Relaxed structures from a DFT study of the asymmetric 51.7° grain boundary (6 -8 5)/(2 0 -1) (Σ25) in fluorite NiSi2

They can include metastable forms and reference structures, such as a clean host or a free molecule. Learned potentials proposed many of the starting structures, and made any amorphous part.

A form of the boundary (127 Ni and 254 Si atoms), relaxed in r2SCAN:
381
Lattice="10.0765 0 -0.0025 1.4395 16.094 -0.0037 2.3377 6.2624 31.3057" pbc="T T T"
Ni 5.758 8.047 0
Si 2.893 11.453 0.11
Si 2.17 3.407 0.161
Ni 9.337 6.831 0.234
Si 5.748 2.178 0.341
Si 6.475 10.244 0.333
Ni 2.897 5.592 0.54
Si 9.366 0.965 0.603
Si 10.067 9.019 0.557
Ni 6.473 4.361 0.735
Si 3.609 7.786 0.87
Si 4.33 15.84 0.872
Ni 10.057 3.164 0.97
Si 7.917 14.623 1.042
Si 7.178 6.561 1.082
Ni 3.62 1.934 1.259
Si 0.713 5.349 1.318
Si 1.444 13.373 1.315
Ni 7.205 0.711 1.407
Si 5.046 12.205 1.542
Si 4.339 4.122 1.642
Ni 2.15 15.553 1.689
Si 7.9 2.899 1.837
Si 8.622 10.95 1.761
Si 1.431 1.66 2.009
Ni 5.803 14.389 1.964
Si 2.167 9.711 2.051
Ni 9.337 13.134 2.121
Si 5.736 8.536 2.273
Si 5.081 0.481 2.362
Ni 2.897 11.89 2.389
Si 9.328 7.277 2.524
Si 10.054 15.313 2.515
Ni 6.471 10.732 2.589
Si 2.9 6.043 2.831
Ni 10.062 9.458 2.823
Si 3.631 14.082 2.758
Si 6.469 4.847 3.027
Si 7.21 12.893 3.085
Ni 3.6 8.24 3.168
Si 10.786 11.65 3.18
Si 10.052 3.606 3.262
Ni 7.139 7.059 3.329
Si 3.64 2.398 3.546
Si 4.354 10.427 3.491
Ni 10.786 5.791 3.589
Si 7.217 1.179 3.715
Si 7.881 9.248 3.696
Si 1.416 7.985 3.947
Ni 4.361 4.582 3.959
Si 2.164 16.007 3.966
Ni 7.883 3.375 4.124
Ni 1.43 2.091 4.25
Si 5.02 6.782 4.347
Si 5.841 14.856 4.266
Si 8.59 5.579 4.411
Si 9.342 13.583 4.446
Ni 5.131 0.978 4.668
Si 2.159 4.289 4.662
Si 2.929 12.348 4.661
Ni 10.058 15.774 4.778
Si 6.476 11.218 4.917
Ni 3.671 14.521 5.022
Si 9.344 1.857 5.115
Si 10.022 9.957 5.106
Si 5.779 3.171 5.198
Si 4.352 16.744 5.339
Ni 10.801 12.112 5.399
Ni 7.239 13.368 5.398
Si 3.603 8.691 5.489
Si 7.103 7.54 5.635
Ni 4.374 10.869 5.741
Si 11.532 14.289 5.782
Si 7.944 15.549 5.821
Si 10.807 6.256 5.885
Ni 7.865 9.765 5.899
Ni 1.383 8.451 6.175
Si 4.363 5.037 6.323
Si 2.191 10.588 6.42
Si 5.083 13.115 6.414
Si 1.435 2.559 6.534
Si 7.836 3.926 6.477
Ni 8.653 6.116 6.575
Ni 4.945 7.254 6.65
Si 8.746 11.762 6.775
Ni 2.184 4.679 6.868
Si 9.233 8.297 6.912
Si 5.119 1.466 7.049
Si 5.83 9.477 7.005
Si 10.039 16.2 7.134
Ni 9.304 2.32 7.284
Si 3.604 14.977 7.287
Si 2.695 6.905 7.385
Ni 4.346 17.173 7.527
Si 10.021 4.493 7.588
Si 11.144 12.514 7.625
Ni 5.793 3.677 7.701
Si 7.237 13.752 7.717
Si 4.204 11.526 7.991
Ni 11.55 14.724 7.99
Ni 7.885 15.969 8.12
Si 2.147 16.981 8.287
Si 5.832 5.969 8.386
Si 7.37 1.967 8.542
Si 5.599 15.498 8.547
Si 3.476 3.658 8.591
Si 7.938 7.086 8.632
Si 10.537 9.18 8.644
Ni 2.166 10.716 8.628
Ni 5.792 8.25 8.988
Ni 9.903 11.388 9.104
Ni 1.52 5.017 9.214
Si 5.923 10.501 9.481
Si 7.801 12.013 9.474
Si 7.255 4.158 9.64
Si 1.667 7.265 9.624
Si 3.592 8.951 9.632
Si 9.411 5.484 9.72
Si 10.216 13.695 9.663
Si 4.432 17.667 9.727
Si 2.33 15.142 10
Ni 8.025 14.256 10.133
Ni 5.073 4.704 10.18
Ni 9.474 7.756 10.313
Ni 3.818 11.228 10.312
Ni 2.24 17.426 10.483
Si 7.947 16.55 10.603
Si 5.082 6.93 10.763
Si 7.258 8.501 10.769
Si 9.361 10.059 10.847
Si 11.581 11.679 10.767
Si 5.857 14.984 10.85
Si 10.118 18.089 10.793
Si 10.902 3.603 10.881
Si 2.97 5.283 10.891
Si 3.673 13.417 10.896
Ni 8.676 4.236 11.501
Ni 2.975 7.594 11.503
Ni 7.234 10.705 11.504
Ni 5.844 17.21 11.512
Ni 11.488 13.866 11.644
Si 7.275 12.994 11.927
Si 4.421 3.351 11.982
Si 6.497 4.917 12
Si 3.007 9.852 12.03
Si 9.336 14.577 11.997
Si 8.727 6.496 12.084
Si 10.879 8.124 12.077
Si 5.147 11.406 12.096
Si 11.522 16.145 12.156
Si 3.7 17.831 12.161
Ni 6.558 7.183 12.593
Ni 10.882 10.376 12.619
Ni 9.347 16.804 12.627
Ni 2.255 3.999 12.722
Ni 5.141 13.681 12.67
Si 7.961 2.949 13.238
Si 10.149 4.572 13.249
Si 6.536 9.422 13.246
Si 8.712 11.022 13.226
Si 2.259 6.246 13.259
Si 4.424 7.856 13.26
Si 10.821 12.582 13.32
Si 2.959 14.24 13.294
Si 5.119 15.912 13.264
Si 7.249 17.5 13.267
Ni 8.648 13.266 13.837
Ni 5.835 3.664 13.866
Ni 10.161 6.823 13.873
Ni 4.403 10.094 13.907
Ni 2.945 16.499 13.915
Si 5.851 5.903 14.425
Si 7.996 7.467 14.425
Si 10.168 9.087 14.419
Si 2.231 10.702 14.435
Si 8.667 15.517 14.424
Si 10.831 17.113 14.443
Si 3.702 4.293 14.47
Si 4.419 12.348 14.454
Si 6.537 13.944 14.471
Si 2.968 18.763 14.481
Ni 9.424 3.26 15.036
Ni 8.015 9.709 15.027
Ni 3.716 6.555 15.073
Ni 2.258 12.935 15.083
Ni 6.543 16.189 15.095
Si 9.447 5.515 15.632
Si 1.539 7.165 15.635
Si 7.971 11.966 15.633
Si 10.142 13.561 15.619
Si 7.282 3.916 15.657
Si 3.704 8.789 15.689
Si 5.875 10.384 15.674
Si 12.307 15.185 15.673
Si 4.399 16.835 15.676
Si 6.564 18.434 15.651
Ni 7.303 6.161 16.213
Ni 11.588 9.415 16.225
Ni 10.13 15.795 16.234
Ni 5.831 12.641 16.28
Ni 4.422 19.09 16.272
Si 10.878 3.587 16.827
Si 7.309 8.406 16.837
Si 10.144 18.057 16.838
Si 3.015 5.237 16.864
Si 5.179 6.833 16.884
Si 9.427 10.002 16.853
Si 11.615 11.648 16.873
Si 3.678 13.263 16.889
Si 5.85 14.883 16.883
Si 7.995 16.447 16.882
Ni 10.901 5.851 17.392
Ni 9.443 12.256 17.4
Ni 3.685 15.527 17.434
Ni 8.011 18.686 17.441
Ni 5.198 9.084 17.471
Si 6.597 4.85 18.041
Si 8.727 6.438 18.043
Si 10.887 8.11 18.014
Si 3.025 9.768 17.987
Si 9.422 14.494 18.048
Si 11.587 16.104 18.049
Si 5.134 11.328 18.081
Si 7.31 12.928 18.062
Si 3.697 17.778 18.058
Si 5.885 19.401 18.069
Ni 8.705 8.669 18.638
Ni 11.591 18.351 18.586
Ni 4.499 5.546 18.68
Ni 2.964 11.974 18.688
Ni 7.287 15.167 18.714
Si 10.146 4.519 19.147
Si 2.324 6.205 19.151
Si 8.699 10.944 19.211
Si 2.967 14.226 19.23
Si 5.119 15.854 19.224
Si 4.51 7.773 19.311
Si 10.839 12.498 19.277
Si 7.349 17.433 19.307
Si 9.425 18.999 19.326
Si 6.571 9.356 19.381
Ni 2.358 8.484 19.663
Ni 8.002 5.14 19.795
Ni 6.611 11.645 19.804
Ni 10.871 14.756 19.805
Ni 5.17 18.114 19.807
Si 10.173 8.933 20.411
Si 10.876 17.066 20.416
Si 2.944 18.747 20.427
Si 3.727 4.261 20.514
Si 7.989 7.366 20.458
Si 2.264 10.671 20.54
Si 4.485 12.291 20.461
Si 6.588 13.849 20.538
Si 8.764 15.42 20.545
Si 5.899 5.8 20.705
Ni 11.606 4.923 20.825
Ni 10.028 11.121 20.996
Ni 4.372 14.594 20.995
Ni 8.773 17.646 21.127
Ni 5.821 8.094 21.174
Si 11.516 7.208 21.307
Si 9.414 4.683 21.58
Si 3.63 8.655 21.644
Si 4.435 16.865 21.588
Si 10.254 13.399 21.675
Si 12.179 15.085 21.684
Si 6.591 18.192 21.668
Si 6.045 10.337 21.834
Si 7.923 11.849 21.827
Ni 12.326 17.332 22.093
Ni 3.943 10.962 22.203
Ni 8.054 14.1 22.319
Ni 11.68 11.634 22.68
Si 3.309 13.17 22.664
Si 5.908 15.264 22.676
Si 10.37 18.692 22.716
Si 8.247 6.852 22.761
Si 6.476 20.382 22.765
Si 8.014 16.381 22.922
Si 11.699 5.369 23.021
Ni 5.961 6.381 23.188
Ni 2.296 7.626 23.318
Si 9.642 10.824 23.316
Si 6.609 8.598 23.59
Ni 8.053 18.673 23.606
Si 2.702 9.836 23.683
Si 3.825 17.857 23.72
Ni 9.5 5.177 23.781
Si 11.151 15.445 23.923
Si 10.242 7.373 24.02
Ni 4.542 20.03 24.023
Si 3.807 6.15 24.174
Si 8.016 12.873 24.302
Si 8.727 20.884 24.258
Si 4.613 14.053 24.396
Ni 11.662 17.671 24.44
Si 5.1 10.588 24.532
Ni 8.901 15.096 24.658
Ni 5.193 16.234 24.733
Si 6.01 18.424 24.831
Si 12.411 19.791 24.773
Si 8.762 9.235 24.893
Si 11.655 11.762 24.888
Si 9.483 17.313 24.985
Ni 12.463 13.899 25.132
Ni 5.981 12.585 25.408
Si 3.039 16.094 25.422
Si 5.902 6.801 25.486
Si 2.314 8.061 25.526
Ni 9.472 11.481 25.566
Si 6.743 14.81 25.673
Si 10.243 13.659 25.819
Ni 6.607 8.982 25.909
Ni 3.045 10.238 25.909
Si 9.494 5.606 25.969
Si 8.067 19.179 26.109
Si 3.824 12.393 26.201
Si 4.502 20.493 26.193
Ni 10.175 7.829 26.285
Si 7.37 11.132 26.391
Ni 3.788 6.576 26.53
Si 10.917 10.002 26.647
Si 11.687 18.061 26.646
Ni 8.715 21.371 26.64
Si 4.504 8.767 26.862
Si 5.256 16.771 26.896
Si 8.005 7.494 27.041
Si 8.826 15.568 26.96
Ni 12.416 20.259 27.057
Ni 5.963 18.975 27.184
Si 11.682 6.343 27.341
Ni 9.485 17.768 27.348
Si 12.43 14.365 27.361
Si 5.964 13.102 27.612
Si 6.629 21.171 27.592
Ni 3.06 16.559 27.719
Si 9.492 11.923 27.816
Si 10.206 19.952 27.762
Ni 6.707 15.291 27.979
Si 3.794 18.744 28.046
Si 3.06 10.7 28.128
Ni 10.246 14.11 28.139
Si 6.636 9.457 28.222
Si 7.377 17.502 28.28
Si 10.215 8.268 28.549
Ni 3.784 12.892 28.485
Si 10.946 16.307 28.477
Ni 7.375 11.618 28.719
Si 3.792 7.037 28.792
Si 4.518 15.073 28.783
Ni 10.949 10.46 28.919
Si 8.765 21.869 28.946
Si 8.11 13.814 29.034
Ni 4.509 9.216 29.187
Ni 8.043 7.961 29.344
Si 11.679 12.639 29.257
Si 12.415 20.69 29.298
Si 5.224 11.4 29.547
Si 5.946 19.451 29.47
Ni 11.696 6.797 29.618
Si 9.507 18.228 29.666
Si 8.8 10.145 29.765
Ni 6.641 21.639 29.901
Si 12.402 8.976 29.993
Si 13.133 17.001 29.989
Ni 10.226 20.416 30.049
Si 6.668 15.789 30.226
Si 5.928 7.727 30.265
Ni 3.789 19.186 30.338
Si 9.516 6.51 30.435
Si 10.236 14.563 30.438
Ni 7.373 17.988 30.573
Si 4.48 21.385 30.705
Si 3.779 13.331 30.751
Ni 10.949 16.758 30.767
Si 7.371 12.106 30.975
Si 8.098 20.172 30.966
Ni 4.509 15.519 31.074
Si 11.676 18.943 31.147
Si 10.953 10.897 31.197

A form of the boundary (136 Ni and 272 Si atoms), relaxed in r2SCAN:
408
Lattice="10.0765 0 -0.0047 1.4395 16.094 -0.0068 -1.0749 3.8883 33.4405" pbc="T T T"
Si 6.11 12.069 0.01
Si 8.994 2.802 0.24
Ni 2.525 7.414 0.155
Si 9.711 10.86 0.213
Ni 6.13 6.219 0.335
Si 2.524 1.574 0.5
Si 3.227 9.613 0.485
Ni 9.705 4.986 0.622
Si 6.112 0.356 0.699
Si 6.845 8.405 0.721
Ni 3.266 3.753 0.86
Si 10.419 7.184 0.947
Si 11.158 15.224 0.962
Ni 6.835 2.544 1.075
Si 3.987 5.941 1.221
Si 4.681 14.018 1.213
Ni 0.347 1.315 1.311
Si 8.262 12.788 1.43
Si 7.54 4.74 1.464
Ni 5.419 16.211 1.602
Si 1.09 3.494 1.663
Si 1.801 11.549 1.679
Ni 8.995 14.974 1.771
Si 5.385 10.343 1.938
Si 4.706 2.304 1.994
Ni 2.513 13.742 2.046
Si 8.99 9.12 2.142
Si 8.267 1.068 2.162
Ni 6.109 12.537 2.297
Si 2.521 7.86 2.435
Si 3.239 15.936 2.375
Ni 9.712 11.306 2.5
Si 6.132 6.684 2.632
Si 6.858 14.723 2.67
Ni 3.217 10.045 2.771
Si 9.701 5.431 2.907
Si 10.416 13.492 2.875
Ni 6.848 8.882 2.998
Si 3.945 12.242 3.109
Si 3.286 4.202 3.156
Ni 10.401 7.625 3.221
Si 6.836 3.021 3.379
Si 7.56 11.067 3.381
Ni 4.01 6.381 3.507
Si 0.35 1.777 3.588
Si 1.044 9.807 3.606
Ni 7.525 5.22 3.755
Si 4.696 8.58 3.847
Si 3.994 0.585 3.89
Ni 1.108 3.93 3.923
Si 8.257 7.405 4.14
Si 8.995 15.443 4.066
Si 1.806 6.129 4.236
Ni 4.726 2.771 4.337
Si 2.498 14.203 4.32
Ni 8.267 1.541 4.428
Si 6.114 13.007 4.587
Ni 3.238 16.399 4.627
Si 9.014 3.737 4.78
Si 5.419 4.952 4.776
Si 9.684 11.771 4.807
Si 3.219 10.507 5.05
Ni 6.885 15.195 4.962
Si 2.543 2.491 5.079
Ni 10.406 13.962 5.136
Si 6.854 9.369 5.291
Si 6.154 1.285 5.434
Ni 3.919 12.679 5.37
Si 10.394 8.065 5.529
Si 11.144 16.13 5.482
Ni 7.542 11.566 5.649
Si 4.679 14.873 5.633
Si 4.049 6.826 5.831
Ni 1.032 10.271 5.873
Si 7.539 5.685 6.08
Ni 4.713 9.045 6.096
Si 8.278 13.711 6.148
Si 1.153 4.432 6.213
Si 1.754 12.492 6.222
Ni 1.86 6.587 6.41
Ni 8.237 7.912 6.413
Si 5.402 11.256 6.506
Si 8.284 2.024 6.712
Si 4.778 3.21 6.717
Si 2.543 8.759 6.862
Si 8.916 10.127 6.927
Si 3.246 16.867 6.908
Ni 9.061 4.258 6.982
Ni 5.422 5.418 7.204
Si 6.913 15.632 7.3
Ni 2.559 2.906 7.364
Si 6.126 7.66 7.425
Si 10.345 14.42 7.481
Si 9.649 6.411 7.648
Si 3.926 13.162 7.665
Ni 11.174 16.581 7.696
Ni 6.234 1.706 7.758
Ni 4.684 15.334 7.769
Si 3.162 5.127 7.948
Si 0.317 2.758 8.01
Si 1.056 10.798 8.088
Si 7.583 11.899 8.148
Si 7.132 3.894 8.193
Si 3.979 1.327 8.398
Si 4.71 9.504 8.368
Ni 8.218 14.13 8.441
Ni 1.75 12.981 8.463
Si 1.719 7.001 8.589
Si 8.342 8.291 8.728
Si 2.584 15.075 8.674
Ni 5.341 11.708 8.75
Si 6.004 13.92 9.042
Si 9.033 16.258 9.009
Ni 2.502 9.12 9.093
Si 5.996 6.003 9.412
Si 3.091 11.391 9.489
Si 2.03 3.277 9.641
Si 10.291 9.293 9.729
Si 9.645 1.418 9.785
Ni 6.252 8.378 9.841
Ni 7.483 2.324 10.088
Ni 1.915 5.452 10.222
Ni 0.676 11.569 10.236
Ni 4.726 15.336 10.257
Si 8.624 12.423 10.419
Si 6.345 10.689 10.528
Si 7.706 4.582 10.63
Si 10.802 13.876 10.571
Si 3.389 1.481 10.735
Si 9.739 5.975 10.726
Si 5.405 2.877 10.798
Si 4.098 9.165 10.812
Si 1.928 7.679 10.905
Si 2.607 15.728 10.91
Ni 8.633 14.739 11.008
Ni 1.151 1.889 11.405
Ni 5.518 5.073 11.424
Ni 4.261 11.443 11.396
Ni 9.856 8.15 11.597
Si 5.536 7.298 11.843
Si 7.664 8.815 11.769
Si 6.363 15.343 11.789
Si 8.367 16.968 11.777
Si 8.995 2.549 11.89
Si 1.147 4.164 11.948
Si 3.382 5.682 11.937
Si 4.189 13.766 11.852
Si 9.928 10.432 11.976
Si 2.071 12.051 11.955
Ni 7.762 11.17 12.341
Ni 4.797 1.487 12.598
Ni 3.408 7.955 12.648
Ni 1.969 14.307 12.565
Ni 9.086 4.683 12.684
Si 7.782 13.445 12.839
Si 9.866 14.991 12.95
Si 4.817 3.755 13.149
Si 5.667 11.817 13.098
Si 2.634 2.139 13.164
Si 6.95 5.373 13.152
Si 3.436 10.209 13.165
Si 1.928 16.606 13.166
Si 9.103 6.893 13.253
Si 1.242 8.549 13.272
Ni 9.834 17.238 13.646
Ni 6.942 7.647 13.721
Ni 5.657 14.064 13.678
Ni 2.648 4.372 13.763
Ni 1.272 10.808 13.818
Si 7.022 9.894 14.203
Si 9.15 11.464 14.226
Si 6.272 1.809 14.309
Si 1.252 13.055 14.324
Si 3.465 14.643 14.278
Si 5.559 16.275 14.314
Si 8.402 3.375 14.385
Si 0.504 5.002 14.392
Si 2.672 6.607 14.354
Si 4.841 8.256 14.39
Ni 9.138 13.718 14.787
Ni 4.885 10.521 14.935
Ni 3.386 16.893 14.932
Ni 6.251 4.056 14.96
Ni 0.52 7.23 15.058
Si 9.157 15.949 15.446
Si 1.953 3.06 15.543
Si 6.257 6.314 15.513
Si 8.409 7.906 15.525
Si 4.898 12.769 15.465
Si 7.031 14.359 15.485
Si 1.221 17.563 15.478
Si 4.1 4.679 15.551
Si 0.537 9.503 15.581
Si 2.723 11.117 15.575
Ni 8.43 10.172 16.054
Ni 2.737 13.376 16.12
Ni 7.026 16.61 16.115
Ni -0.183 3.694 16.188
Ni 4.106 6.916 16.157
Si 8.45 12.429 16.613
Si 10.614 14.031 16.61
Si 5.568 2.752 16.744
Si 7.723 4.359 16.725
Si 4.129 9.182 16.714
Si 6.297 10.787 16.728
Si 2.702 15.611 16.716
Si 4.858 17.217 16.697
Si 9.888 5.939 16.827
Si 1.975 7.54 16.829
Ni 3.399 3.36 17.327
Ni 7.688 6.593 17.322
Ni 6.319 13.053 17.285
Ni 10.608 16.275 17.254
Ni 1.995 9.798 17.387
Si 7.703 8.852 17.867
Si 9.888 10.467 17.861
Si 2.017 12.064 17.916
Si 4.168 13.655 17.928
Si 6.326 15.29 17.891
Si 8.473 16.91 17.899
Si 9.204 2.407 17.964
Si 1.268 4.021 17.995
Si 3.395 5.611 17.956
Si 5.528 7.2 17.976
Ni 9.905 12.74 18.383
Ni 7.04 3.077 18.509
Ni 5.541 9.449 18.507
Ni 4.174 15.914 18.481
Ni 1.288 6.252 18.655
Si 9.921 14.968 19.049
Si 4.866 3.694 19.127
Si 9.173 6.914 19.118
Si 5.585 11.713 19.051
Si 7.754 13.363 19.087
Si 2.024 16.594 19.056
Si 4.154 18.161 19.132
Si 6.96 5.327 19.164
Si 1.275 8.505 19.216
Si 3.404 10.075 19.238
Ni 9.153 9.162 19.623
Ni 3.484 12.322 19.721
Ni 7.778 15.598 19.679
Ni 0.592 2.731 19.796
Ni 4.769 5.905 19.763
Si 9.183 11.42 20.169
Si 1.323 13.076 20.189
Si 8.498 3.364 20.275
Si 4.759 8.153 20.344
Si 6.989 9.761 20.277
Si 3.475 14.596 20.289
Si 5.608 16.215 20.293
Si 7.792 17.83 20.277
Si 0.559 4.979 20.491
Si 2.644 6.524 20.603
Ni 7.017 12.015 20.793
Ni 1.339 15.286 20.758
Ni 5.629 18.482 20.843
Ni 8.457 5.663 20.876
Ni 2.663 8.799 21.101
Si 8.355 7.919 21.486
Si 0.498 9.537 21.465
Si 7.044 14.287 21.505
Si 9.278 15.805 21.493
Si 6.237 6.204 21.589
Si 4.889 12.672 21.598
Si 1.431 17.42 21.552
Si 2.058 3.001 21.664
Si 4.062 4.626 21.652
Si 2.762 11.154 21.673
Ni 0.569 11.819 21.845
Ni 6.165 8.527 22.045
Ni 4.908 14.897 22.018
Ni 9.275 18.08 22.036
Ni 1.792 5.23 22.433
Si 7.818 4.241 22.531
Si 8.498 12.29 22.536
Si 6.328 10.804 22.629
Si 5.02 17.092 22.644
Si 0.687 13.995 22.715
Si 7.037 18.489 22.706
Si 2.72 15.387 22.812
Si -0.377 6.093 22.87
Si 4.08 9.28 22.914
Si 1.802 7.547 23.023
Ni 5.7 4.633 23.184
Ni 9.749 8.4 23.206
Ni 8.51 14.517 23.219
Ni 2.942 17.646 23.353
Ni 4.173 11.592 23.601
Si 0.135 10.676 23.713
Si 0.78 18.552 23.656
Si 8.395 16.692 23.801
Si 7.334 8.578 23.953
Si 4.429 13.967 24.029
Ni 7.923 10.849 24.349
Si 1.392 3.711 24.433
Si 4.421 6.049 24.4
Ni 5.085 8.261 24.691
Si 2.084 11.679 24.713
Si 7.841 4.894 24.768
Si 8.706 12.969 24.852
Ni 2.208 5.839 25.001
Ni 8.676 6.989 24.978
Si 6.446 18.643 25.043
Si 5.716 10.466 25.074
Si 3.293 16.075 25.248
Si 2.843 8.07 25.294
Si 9.369 9.172 25.353
Si 10.109 17.212 25.431
Si 7.264 14.842 25.494
Ni -0.749 3.389 25.745
Ni 5.742 4.635 25.673
Ni 4.191 18.263 25.684
Si 6.499 6.808 25.776
Si 0.776 13.558 25.794
Si 0.08 5.549 25.961
Si 4.299 12.309 26.016
Si 3.513 4.337 26.141
Ni 7.866 17.063 26.077
Ni 5.003 14.552 26.238
Si 7.18 3.103 26.533
Si 1.509 9.843 26.515
Ni 1.364 15.712 26.46
Si 7.882 11.21 26.58
Si 5.648 16.76 26.724
Si 2.141 17.945 26.729
Si 5.023 8.714 26.936
Ni 2.189 12.057 27.028
Ni 8.565 13.382 27.031
Si 8.672 7.478 27.219
Si 9.273 15.537 27.229
Si 2.147 6.259 27.293
Ni 5.713 10.924 27.345
Si 2.886 14.285 27.361
Ni 9.393 9.698 27.569
Si 6.376 13.144 27.611
Si 5.746 5.096 27.808
Ni 2.883 8.403 27.793
Si 0.032 11.904 27.913
Si -0.718 3.84 27.96
Si 4.271 18.684 28.008
Ni 6.507 7.29 28.071
Si 3.571 10.6 28.151
Ni 0.02 6.007 28.306
Si 7.206 9.462 28.392
Si 7.882 17.479 28.362
Ni 3.541 4.775 28.479
Si 0.741 8.198 28.635
Si 5.006 15.018 28.666
Si 1.411 16.233 28.662
Ni 7.188 3.57 28.814
Si 4.312 6.962 28.854
Ni 2.158 18.428 29.013
Si 7.927 5.766 29.121
Ni 5.7 17.199 29.104
Si 8.62 13.841 29.205
Si 2.169 12.565 29.301
Si 1.431 4.527 29.375
Ni 9.317 16.04 29.519
Si 5.73 11.39 29.595
Si 6.431 19.385 29.552
Ni 2.901 14.75 29.687
Si 9.381 10.163 29.835
Ni 6.415 13.589 29.935
Si 10.076 18.193 29.853
Si 2.866 8.902 30.061
Si 3.59 16.948 30.063
Ni 0.025 12.345 30.221
Si 6.481 7.728 30.333
Si 7.14 15.767 30.286
Ni 3.578 11.088 30.443
Si 0.724 14.538 30.535
Si 0.009 6.477 30.567
Ni 7.208 9.924 30.67
Si 3.567 5.246 30.772
Si 4.293 13.285 30.809
Ni 0.714 8.664 30.942
Si 7.905 12.11 31.007
Si 7.187 4.033 31.067
Ni 4.317 7.432 31.145
Si 1.436 10.85 31.3
Si 2.159 18.901 31.279
Ni 7.913 6.227 31.395
Si 5.72 17.665 31.448
Si 5.041 9.627 31.503
Ni 1.431 4.995 31.671
Ni 5.007 3.758 31.84
Si 8.624 8.42 31.762
Si 9.336 16.475 31.779
Si 2.164 7.182 32.012
Si 2.885 15.23 31.978
Ni 10.079 18.654 32.131
Si 5.744 5.952 32.229
Si 6.438 14.029 32.22
Ni 3.591 17.425 32.367
Si -0.732 4.746 32.48
Si 0.007 12.785 32.494
Ni 7.16 16.216 32.581
Si 3.581 11.565 32.721
Si 4.314 19.614 32.743
Ni 0.72 14.983 32.82
Si 7.901 18.395 32.941
Si 7.198 10.356 32.956
Ni 4.296 13.751 33.106
Si 0.715 9.109 33.229
Si 1.432 17.168 33.201
Ni 7.901 12.555 33.286
Si 4.316 7.901 33.432
